Relaxed point defects in Pt5GaSi (P4/mmm)

Each is one defect in a periodic cell, named by the atoms that it adds and removes. Nearby atoms may have rearranged, and its site needn't be the most stable one. Unless it was free, the lattice is the bulk crystal's, which may come from another functional.

One Pt vacancy (Ga8Pt39Si8), relaxed in r2SCAN:
55
Lattice="0 -7.818 6.958 -7.818 0 6.958 -15.636 -15.636 13.9161" pbc="T T T"
Si -3.909 -3.909 3.479
Si 0 -3.909 3.479
Si -3.909 0 3.479
Pt -1.946 -3.895 4.95
Pt -3.895 -1.946 4.95
Pt -7.818 -7.818 6.958
Pt -4.216 -7.818 6.958
Ga -5.869 -5.869 6.958
Ga -1.983 -5.835 6.958
Pt -7.818 -4.216 6.958
Pt -3.909 -3.909 6.958
Ga -5.835 -1.983 6.958
Pt -1.987 -7.818 8.72
Pt -7.818 -1.987 8.72
Pt -3.923 -9.764 8.966
Pt -9.764 -3.923 8.966
Pt -7.818 -9.721 9.158
Pt -9.721 -7.818 9.158
Pt -5.915 -7.818 9.158
Pt -7.818 -5.915 9.158
Si -11.727 -11.727 10.437
Si -7.818 -11.727 10.437
Si -11.727 -7.818 10.437
Si -7.818 -7.818 10.753
Pt -9.764 -11.741 11.909
Pt -5.872 -11.741 11.909
Pt -11.741 -9.764 11.909
Pt -11.741 -5.872 11.909
Pt -7.818 -9.805 12.154
Pt -9.805 -7.818 12.154
Pt -11.42 -15.636 13.916
Ga -13.653 -13.653 13.916
Ga -9.767 -13.687 13.916
Pt -11.727 -11.727 13.916
Pt -15.636 -11.42 13.916
Ga -13.687 -9.767 13.916
Ga -9.801 -9.801 13.916
Pt -13.649 -15.636 15.678
Pt -15.636 -13.649 15.678
Pt -11.713 -17.582 15.924
Pt -11.713 -13.69 15.924
Pt -17.582 -11.713 15.924
Pt -13.69 -11.713 15.924
Si -15.636 -15.636 17.079
Pt -15.636 -17.539 18.675
Pt -17.539 -15.636 18.675
Pt -13.733 -15.636 18.675
Pt -15.636 -13.733 18.675
Pt -13.69 -19.531 18.867
Pt -19.531 -13.69 18.867
Pt -15.636 -21.467 19.112
Pt -21.467 -15.636 19.112
Ga -17.585 -17.585 20.874
Pt -19.559 -21.508 22.882
Pt -21.508 -19.559 22.882
